Relaxed structures from a DFT study of interstitial H in amorphous In-Zn oxide (In:Zn = 5:1)

They can include metastable forms and reference structures, such as a clean host or a free molecule. Learned potentials proposed many of the starting structures, and made any amorphous part.

A periodic cell (HIn60O102Zn12, charge -1), relaxed in r2SCAN:
175
Lattice="13.2524 0 0 0 13.2524 0 0 0 13.2524" pbc="T T T"
O 12.086 5.475 0.104
In 6.757 9.721 0.064
O 4.663 9.889 0.209
In 7.275 6.511 0.309
In 10.311 6.56 0.429
Zn 4.24 11.717 0.376
O 11.246 2.779 0.6
O 6.292 4.732 0.567
In 10.083 11.487 0.664
O 6.035 12.663 0.766
O 2.103 4.043 0.871
O 8.773 13.2 0.869
O 1.532 9.318 1.297
O 3.095 12.974 1.33
O 6.678 8.141 1.422
O 8.363 10.481 1.417
O 11.694 10.241 1.507
In 4.858 1.04 1.713
In 1.688 2.215 1.749
In 10.019 1.421 1.781
In 2.357 5.866 1.813
In 13.016 8.184 1.789
In 12.972 11.999 1.754
In 12.421 4.538 1.917
O 8.636 5.951 1.871
O 11.031 7.62 2.102
O 11.057 12.812 2.097
O 3.497 7.616 2.313
In 7.181 4.134 2.36
O 0.614 0.568 2.512
O 8.863 2.991 2.489
In 7.295 12.042 2.459
O 0.423 6.221 2.627
Zn 10.338 9.468 2.71
O 6.035 2.399 2.901
O 3.29 1.84 3.047
Zn 7.381 8.677 3.046
O 0.394 3.295 3.057
In 2.295 9.397 3.28
O 0.923 11.313 3.304
In 2.48 12.837 3.341
O 11.04 4.832 3.359
O 5.61 13.015 3.49
In 9.91 6.571 3.574
O 8.436 0.021 3.671
O 3.079 5.037 3.681
O 3.535 11.017 3.714
O 10.972 1.655 3.803
O 5.892 4.906 3.891
O 0.147 8.853 3.915
O 9.128 8.513 3.987
O 6.859 10.45 3.961
In 4.396 3.334 4.105
In 4.408 6.93 4.1
In 13.037 1.457 4.244
In 9.845 3.405 4.305
Zn 1.18 4.57 4.336
O 10.8 10.66 4.263
In 10.35 12.819 4.308
O 6.416 7.588 4.446
In 6.863 1.158 4.623
In 12.855 10.814 4.853
In 5.207 11.385 4.885
O 8.849 5.425 5.026
O 2.839 8.246 5.028
O 1.793 0.647 5.118
O 11.236 7.209 5.301
O 12.328 12.925 5.267
In 0.122 7.447 5.406
O 8.335 2.424 5.452
Zn 7.049 9.106 5.524
In 6.866 5.74 5.582
O 5.153 1.91 5.711
O 0.306 2.951 5.663
In 10.373 9.156 5.807
O 1.091 5.72 5.888
O 3.385 3.83 6.18
O 10.696 3.926 6.217
O 4.821 6.291 6.179
O 1.241 10.553 6.19
O 6.437 12.705 6.229
O 9.709 12.861 6.333
O 5.312 9.537 6.444
O 3.79 11.775 6.496
In 2.057 2.304 6.576
In 10.04 5.884 6.748
In 3.131 9.591 6.713
O 8.531 9.758 6.686
In 1.817 12.499 6.653
O 11.733 10.532 6.808
In 2.893 5.964 6.894
In 8.131 11.834 7.009
O 6.833 4.269 7.237
O 7.577 6.998 7.199
In 9.151 2.757 7.306
In 5.073 3.283 7.326
In 12.334 3.338 7.327
O 0.213 8.164 7.413
In 11.512 12.832 7.357
In 4.841 0.105 7.519
In 5.526 7.79 7.68
O 2.755 0.788 7.828
O 10.502 7.674 7.769
O 11.165 1.71 7.921
O 3.342 7.814 7.946
In 0.104 10.207 8.138
O 0.248 12.638 8.059
O 0.841 2.757 8.39
O 9.385 4.646 8.446
O 12.451 5.075 8.51
In 8.65 8.42 8.477
O 5.339 1.808 8.75
O 2.966 4.944 8.722
O 2.155 10.138 8.721
O 8.61 1.56 8.835
In 12.378 7.164 8.833
In 7.333 5.338 9.015
O 7.767 11.793 8.992
O 6.722 8.944 9.11
O 5.566 6.409 9.296
O 4.692 12.412 9.432
O 10.935 12.438 9.389
In 1.11 0.951 9.471
In 1.075 4.628 9.452
Zn 7.093 2.109 9.747
O 8.65 6.733 9.914
In 2.525 8.301 9.895
In 6.145 10.863 9.856
In 10.399 1.312 9.97
O 0.969 6.815 10.046
O 9.517 9.451 10.137
O 12.621 9.983 10.118
Zn 4.072 5.601 10.239
O 4.485 9.722 10.245
In 10.109 5.245 10.429
In 2.981 11.197 10.435
In 9.283 11.535 10.44
O 7.1 3.896 10.525
O 2.621 1.875 10.616
Zn 5.51 8.007 10.619
O 1.284 12.467 10.614
O 11.529 6.838 10.731
In 4.396 0.867 10.751
O 12.466 1.061 10.759
In 12.485 12.046 10.928
O 10.683 3.26 11.059
O 9.186 0.195 11.319
O 3.787 7.29 11.272
Zn 8.541 8.084 11.265
O 6.32 1.326 11.386
O 4.212 4.205 11.439
O 0.672 4.205 11.451
In 11.248 9.012 11.461
O 2.135 9.572 11.64
O 7.276 11.143 11.735
O 6.805 7.942 12.048
O 10.816 11.134 12.001
O 3.599 12.545 11.961
In 0.229 6.42 12.054
In 12.548 2.669 12.154
In 5.936 3.397 12.249
In 2.628 3.218 12.275
O 9.165 5.338 12.407
In 7.467 13.241 12.499
Zn 1.811 13.166 12.619
Zn 9.513 3.417 12.752
O 9.709 8.314 12.764
O 12.769 8.352 12.813
Zn 0.677 9.97 12.815
O 1.086 1.726 13.016
H 8.192 2.554 13.049
O 0.274 11.882 12.999
O 4.426 2.144 13.201
In 3.206 8.412 13.172
O 1.901 6.778 13.25

A periodic cell (HIn60O102Zn12, charge -1), relaxed in HSE06:
175
Lattice="13.2524 0 0 0 13.2524 0 0 0 13.2524" pbc="T T T"
In 3.211 8.336 0.005
In 6.723 9.729 0.065
O 12.116 5.513 0.174
O 1.662 6.845 0.161
In 7.282 6.551 0.343
O 4.65 9.85 0.258
In 10.344 6.598 0.429
O 6.368 4.73 0.493
Zn 4.201 11.656 0.478
O 11.284 2.792 0.617
In 10.024 11.519 0.67
O 6.014 12.683 0.739
O 8.787 0.01 0.837
O 2.256 3.95 0.825
O 6.763 8.179 1.442
O 1.578 9.275 1.407
O 11.618 10.355 1.418
O 8.251 10.579 1.352
O 3.082 12.976 1.36
In 4.841 1.033 1.652
In 1.659 2.2 1.726
In 0.013 7.853 1.704
In 10.017 1.448 1.798
In 2.485 5.726 1.753
O 8.714 5.983 1.836
In 12.906 12.027 1.777
In 12.377 4.453 1.922
O 3.75 7.336 2.025
O 11.227 7.569 2.107
O 11.022 12.864 2.131
In 7.232 4.139 2.287
O 0.587 0.58 2.527
O 8.89 3.01 2.53
In 7.269 12.077 2.451
O 6.05 2.42 2.711
O 0.553 6.022 2.677
Zn 10.618 9.411 2.728
O 3.297 1.857 2.976
O 0.41 3.271 3.05
Zn 7.473 8.772 3.048
O 0.857 11.369 3.342
In 2.45 12.933 3.35
O 11.066 4.839 3.393
In 2.157 9.603 3.392
O 5.642 13.06 3.467
O 8.449 0.04 3.642
In 9.961 6.587 3.561
O 3.145 5.019 3.684
O 10.983 1.687 3.832
O 5.989 4.92 3.813
O 3.495 11.164 3.77
O 9.24 8.547 3.894
In 4.454 3.378 3.952
In 4.463 7.002 3.989
O 0.145 8.83 3.972
O 6.832 10.509 3.999
Zn 1.188 4.685 4.249
In 13.037 1.486 4.272
In 9.863 3.43 4.34
O 10.84 10.685 4.27
In 10.355 12.845 4.312
O 6.457 7.635 4.408
In 6.912 1.232 4.509
O 3.018 8.39 4.855
In 12.841 10.831 4.918
In 5.195 11.492 4.897
O 8.869 5.479 5.022
O 1.793 0.676 5.14
O 11.204 7.242 5.338
O 12.32 12.95 5.292
O 5.237 2.076 5.426
O 8.372 2.417 5.46
In 6.871 5.793 5.532
In 0.053 7.464 5.492
Zn 6.971 9.149 5.537
O 0.304 2.958 5.699
O 1.164 5.804 5.839
In 10.338 9.197 5.785
O 4.818 6.343 6.098
O 1.276 10.537 6.189
O 3.409 3.81 6.296
O 10.686 3.948 6.25
O 6.369 12.741 6.28
O 9.705 12.786 6.323
O 5.315 9.552 6.527
In 2.051 2.33 6.62
O 3.783 11.752 6.566
In 1.818 12.499 6.638
In 3.158 9.578 6.711
O 8.514 9.764 6.673
In 10.01 5.895 6.763
O 11.746 10.512 6.817
In 2.95 5.902 6.891
In 8.078 11.848 6.994
In 5.208 3.19 7.149
O 6.864 4.324 7.185
O 7.54 7.018 7.198
In 9.149 2.782 7.317
In 12.325 3.321 7.338
In 11.501 12.833 7.36
O 0.166 8.178 7.465
In 5.508 7.78 7.695
In 4.807 13.23 7.707
O 2.737 0.768 7.824
O 10.466 7.652 7.801
O 11.161 1.701 7.914
O 3.32 7.809 7.917
O 0.249 12.605 8.04
In 0.103 10.215 8.171
O 0.821 2.737 8.434
O 9.367 4.659 8.458
O 12.447 5.092 8.467
In 8.622 8.421 8.476
O 5.422 1.764 8.576
O 8.627 1.585 8.832
O 2.862 5.039 8.774
O 2.13 10.098 8.769
In 12.326 7.171 8.858
In 7.299 5.344 8.993
O 7.721 11.748 8.971
O 6.709 8.915 9.144
O 5.527 6.403 9.303
In 1.007 4.646 9.45
O 10.921 12.437 9.373
In 1.138 0.908 9.467
O 4.678 12.393 9.615
Zn 7.049 2.066 9.693
O 8.603 6.723 9.912
In 2.513 8.266 9.915
In 6.128 10.808 9.895
In 10.388 1.302 9.962
O 0.914 6.836 10.073
O 9.495 9.448 10.138
O 12.575 9.997 10.13
Zn 4.039 5.579 10.241
O 4.451 9.671 10.247
In 10.063 5.25 10.43
In 9.262 11.531 10.399
O 7.051 3.875 10.461
In 2.933 11.125 10.503
O 2.662 1.777 10.623
O 1.246 12.434 10.62
O 11.495 6.818 10.744
Zn 5.466 7.963 10.66
O 12.447 1.037 10.761
In 12.448 12.04 10.935
In 4.386 0.767 11.079
O 10.685 3.254 11.05
O 9.162 0.176 11.274
O 3.723 7.25 11.341
Zn 8.516 8.079 11.261
O 6.354 1.31 11.365
O 0.649 4.183 11.446
O 4.184 4.225 11.487
In 11.217 9.056 11.495
O 2.123 9.511 11.713
O 7.243 11.138 11.727
In 0.162 6.431 12.024
O 10.765 11.165 11.991
In 12.527 2.645 12.129
O 6.786 7.941 12.069
O 3.497 12.418 12.063
In 2.595 3.173 12.197
In 5.934 3.41 12.19
O 9.213 5.354 12.404
In 7.481 13.223 12.486
Zn 1.732 13.128 12.643
Zn 9.524 3.441 12.74
O 9.692 8.312 12.762
O 12.732 8.363 12.82
Zn 0.67 9.945 12.895
O 1.055 1.718 13.005
O 4.424 2.021 13.046
O 0.247 11.857 13.041
H 8.217 2.559 13.077

A periodic cell (HIn60O102Zn12, charge -1), relaxed in r2SCAN:
175
Lattice="13.2524 0 0 0 13.2524 0 0 0 13.2524" pbc="T T T"
O 2.169 6.716 0.016
In 3.317 8.456 0.002
In 6.857 9.672 0.032
O 4.287 2.332 0.152
In 7.491 6.445 0.35
O 4.773 9.933 0.265
Zn 4.275 11.749 0.316
O 6.341 4.688 0.487
In 10.08 11.467 0.577
O 11.346 2.825 0.661
O 6.024 12.732 0.779
O 8.807 13.226 0.753
O 1.651 4.116 0.999
Zn 9.706 4.313 1.078
O 1.514 9.272 1.299
O 3.055 12.928 1.33
O 6.787 8.091 1.369
O 8.411 10.484 1.419
O 11.668 10.193 1.506
In 10.116 1.367 1.648
In 4.773 1.018 1.765
In 12.652 4.578 1.843
In 12.944 11.954 1.755
In 1.555 2.186 1.851
In 2.314 5.94 1.909
In 12.901 8.316 1.861
O 10.897 7.606 1.958
O 11.024 12.739 2.064
O 8.77 2.943 2.16
O 8.272 5.732 2.226
In 6.942 4.1 2.424
O 3.501 7.653 2.441
In 7.201 11.966 2.464
O 0.528 0.529 2.567
O 0.351 6.362 2.586
Zn 10.158 9.48 2.643
O 10.809 4.72 2.803
O 5.936 2.349 2.989
O 3.192 1.808 3.095
Zn 7.26 8.534 3.087
O 0.298 3.269 3.202
In 2.248 9.36 3.306
O 0.872 11.283 3.31
In 2.426 12.781 3.363
In 9.868 6.528 3.473
O 5.502 12.966 3.501
O 10.859 1.62 3.707
O 2.996 4.99 3.669
O 3.47 10.967 3.738
O 8.327 13.195 3.661
O 0.09 8.894 3.918
O 6.747 10.361 3.895
O 5.738 4.842 4.015
O 9.073 8.444 3.954
In 4.294 3.273 4.214
In 9.758 3.39 4.154
In 4.303 6.849 4.238
O 10.721 10.62 4.233
In 12.909 1.427 4.282
In 10.25 12.777 4.271
Zn 1.221 4.393 4.508
O 6.332 7.508 4.49
In 6.767 1.079 4.66
In 12.784 10.811 4.864
In 5.145 11.303 4.901
O 8.906 5.372 5.014
O 11.338 7.061 5.094
O 2.645 8.165 5.091
O 1.736 0.509 5.157
O 12.217 12.904 5.234
O 8.239 2.44 5.298
In 0.198 7.42 5.335
Zn 6.971 9.042 5.537
In 6.893 5.678 5.593
O 0.278 2.839 5.726
In 10.321 9.063 5.738
O 5.073 1.839 5.859
O 1.054 5.67 5.907
O 10.747 3.747 6.019
O 3.228 3.738 6.11
O 4.697 6.208 6.245
O 1.187 10.501 6.196
O 6.414 12.654 6.186
O 9.651 12.934 6.314
O 5.191 9.447 6.398
In 2.032 2.134 6.549
O 3.791 11.74 6.521
In 10.306 5.801 6.641
O 8.44 9.788 6.585
In 3.05 9.504 6.749
In 1.827 12.397 6.737
O 11.69 10.526 6.792
In 8.122 11.816 6.969
In 2.799 5.838 7.068
In 9.116 2.721 7.157
O 6.769 4.23 7.204
O 7.409 7.017 7.18
In 11.467 12.808 7.34
In 12.327 3.328 7.366
In 4.956 3.368 7.442
O 10.315 7.753 7.418
O 0.211 8.109 7.387
In 4.839 0.143 7.452
In 5.457 7.735 7.689
O 2.735 0.723 7.901
O 11.162 1.688 7.893
O 3.307 7.741 8.042
In 0.056 10.12 8.112
O 0.206 12.625 8.059
O 9.266 4.597 8.218
O 11.848 5.201 8.189
O 0.84 2.705 8.388
H 1.272 5.305 8.397
In 8.613 8.4 8.355
O 3.687 4.638 8.648
O 2.156 10.165 8.72
O 8.567 1.665 8.795
O 5.312 1.786 8.791
In 13.059 6.734 8.834
In 7.375 5.318 8.956
O 7.751 11.883 8.955
O 6.727 9.007 9.065
O 5.715 6.508 9.399
O 4.676 12.421 9.385
O 10.923 12.489 9.381
In 0.987 0.9 9.462
In 2.01 3.952 9.661
Zn 7.078 2.155 9.782
In 6.156 10.916 9.803
In 10.37 1.383 9.92
O 8.818 6.638 9.855
O 9.549 9.493 9.948
In 10.411 5.222 9.967
In 2.733 8.418 10.012
O 12.762 10.128 10.136
O 1.308 6.93 10.246
O 4.503 9.793 10.266
Zn 4.33 5.713 10.402
In 2.981 11.278 10.425
In 9.274 11.575 10.385
O 2.552 2.01 10.545
O 6.841 3.954 10.494
In 4.354 0.918 10.59
O 11.733 6.843 10.561
Zn 5.69 8.118 10.647
O 10.895 3.36 10.719
O 1.297 12.522 10.676
O 12.439 1.082 10.813
In 12.47 12.128 10.973
Zn 8.659 8.052 11.131
In 11.347 9.031 11.132
O 9.079 0.274 11.22
O 0.806 4.177 11.372
O 3.891 4.234 11.43
O 4.018 7.394 11.397
O 6.22 1.425 11.478
O 2.231 9.658 11.737
O 7.283 11.156 11.712
O 10.804 11.183 11.922
O 3.629 12.67 11.937
O 7.001 7.93 12.037
In 12.45 2.844 12.092
In 0.522 6.346 12.068
In 5.71 3.466 12.215
In 2.5 3.187 12.522
O 9.864 8.525 12.535
In 7.417 13.235 12.456
Zn 1.806 13.14 12.701
O 12.747 8.225 12.794
Zn 0.669 9.901 12.81
O 9.295 5.529 12.876
O 0.266 11.832 13.014
O 1.057 1.697 13.076
O 12.284 5.358 13.184
In 10.845 6.883 13.233

A periodic cell (HIn60O102Zn12, charge -1), relaxed in HSE06:
175
Lattice="13.2524 0 0 0 13.2524 0 0 0 13.2524" pbc="T T T"
O 2.21 6.726 0.024
In 6.868 9.676 0.022
O 4.307 2.331 0.169
O 4.781 9.921 0.264
Zn 4.309 11.758 0.309
In 7.495 6.445 0.376
O 6.374 4.671 0.493
In 10.083 11.505 0.577
O 8.893 0.049 0.677
O 11.405 2.833 0.655
O 6.057 12.743 0.804
O 1.69 4.119 0.999
Zn 9.675 4.358 1.124
O 1.502 9.266 1.313
O 6.866 8.117 1.364
O 8.392 10.552 1.39
O 3.092 12.919 1.357
O 11.658 10.207 1.499
In 10.162 1.4 1.636
In 4.779 1.015 1.782
In 12.645 4.575 1.83
In 12.935 11.96 1.759
In 1.567 2.201 1.86
In 2.319 5.945 1.913
In 12.903 8.314 1.874
O 10.91 7.603 1.957
O 11.033 12.755 2.072
O 8.788 2.943 2.176
O 8.271 5.713 2.245
In 6.943 4.08 2.433
O 0.352 6.354 2.542
O 3.475 7.657 2.47
In 7.168 11.939 2.51
O 0.544 0.538 2.565
Zn 10.176 9.485 2.648
O 10.816 4.73 2.815
O 5.95 2.326 2.991
O 3.202 1.829 3.095
Zn 7.234 8.552 3.114
O 0.303 3.281 3.191
In 2.24 9.361 3.315
O 0.85 11.289 3.31
In 2.417 12.77 3.358
In 9.869 6.535 3.478
O 5.501 12.954 3.529
O 10.866 1.63 3.702
O 3.015 4.999 3.668
O 8.321 13.169 3.668
O 3.445 10.967 3.772
O 9.081 8.445 3.946
O 0.094 8.887 3.929
O 6.721 10.352 3.92
O 5.768 4.79 4.039
In 4.307 3.269 4.221
In 9.759 3.392 4.158
O 10.729 10.623 4.243
In 12.909 1.425 4.266
In 4.258 6.871 4.262
In 10.249 12.783 4.268
O 6.281 7.488 4.45
Zn 1.235 4.405 4.497
In 6.773 1.073 4.666
In 12.782 10.815 4.87
In 5.132 11.286 4.922
O 8.902 5.381 5.019
O 11.342 7.065 5.097
O 2.628 8.191 5.104
O 1.748 0.496 5.151
O 12.211 12.911 5.223
O 8.26 2.423 5.314
In 0.184 7.437 5.369
In 6.881 5.697 5.582
Zn 6.952 8.954 5.608
O 0.279 2.823 5.716
In 10.297 9.079 5.736
O 5.098 1.851 5.864
O 1.069 5.691 5.895
O 10.754 3.754 6.011
O 3.227 3.712 6.112
O 4.657 6.214 6.24
O 1.182 10.505 6.212
O 6.405 12.656 6.199
O 9.663 12.908 6.313
O 5.159 9.431 6.415
In 2.026 2.121 6.535
O 3.791 11.739 6.538
In 10.308 5.806 6.622
O 8.439 9.815 6.583
In 1.832 12.395 6.727
In 3.039 9.498 6.761
O 11.702 10.523 6.787
O 7.353 7.172 7.047
In 8.114 11.823 6.96
In 2.79 5.818 7.076
In 9.159 2.714 7.15
O 6.717 4.312 7.226
In 12.335 3.324 7.349
In 11.472 12.808 7.334
In 4.956 3.358 7.442
O 10.255 7.751 7.382
O 0.181 8.101 7.41
In 4.835 0.14 7.456
In 5.42 7.714 7.708
O 2.735 0.725 7.881
O 11.166 1.696 7.882
O 0.211 12.648 8.035
O 3.286 7.725 8.055
In 0.051 10.113 8.11
O 9.254 4.606 8.189
O 11.854 5.197 8.16
In 8.582 8.412 8.343
O 0.836 2.69 8.383
H 1.261 5.295 8.417
O 3.661 4.614 8.649
O 2.143 10.148 8.729
O 8.586 1.704 8.791
O 5.312 1.779 8.787
In 13.07 6.712 8.846
O 7.744 11.843 8.942
In 7.373 5.258 9.01
O 6.704 8.992 9.084
O 5.731 6.476 9.389
O 4.674 12.419 9.389
O 10.928 12.503 9.374
In 0.986 0.886 9.451
In 2.006 3.905 9.662
Zn 7.082 2.104 9.8
O 8.799 6.619 9.825
In 6.149 10.908 9.81
In 10.373 1.386 9.913
In 10.421 5.224 9.917
O 9.531 9.492 9.935
In 2.722 8.419 10.013
O 12.729 10.144 10.119
O 1.282 6.955 10.272
O 4.489 9.802 10.271
Zn 4.321 5.701 10.395
In 2.971 11.272 10.427
In 9.275 11.577 10.361
O 2.559 1.987 10.538
O 6.867 3.91 10.528
O 11.701 6.854 10.504
In 4.356 0.901 10.589
Zn 5.691 8.1 10.65
O 10.908 3.373 10.697
O 1.282 12.51 10.662
O 12.441 1.087 10.815
In 12.458 12.13 10.974
Zn 8.656 8.023 11.121
In 11.336 9.021 11.093
O 9.032 0.273 11.151
O 0.83 4.166 11.377
O 3.92 4.212 11.436
O 4.008 7.391 11.368
O 6.205 1.397 11.492
O 2.223 9.655 11.74
O 7.26 11.162 11.713
O 10.788 11.209 11.917
O 3.616 12.659 11.934
O 7.003 7.923 12.046
In 12.459 2.854 12.072
In 0.559 6.353 12.099
In 5.721 3.447 12.235
In 2.527 3.184 12.533
O 9.889 8.508 12.492
In 7.435 13.229 12.464
Zn 1.802 13.143 12.699
O 12.75 8.216 12.786
Zn 0.66 9.899 12.825
O 9.302 5.568 12.915
O 0.263 11.838 13.025
O 1.097 1.705 13.088
O 12.305 5.378 13.176
In 10.868 6.898 13.231
In 3.314 8.476 13.232
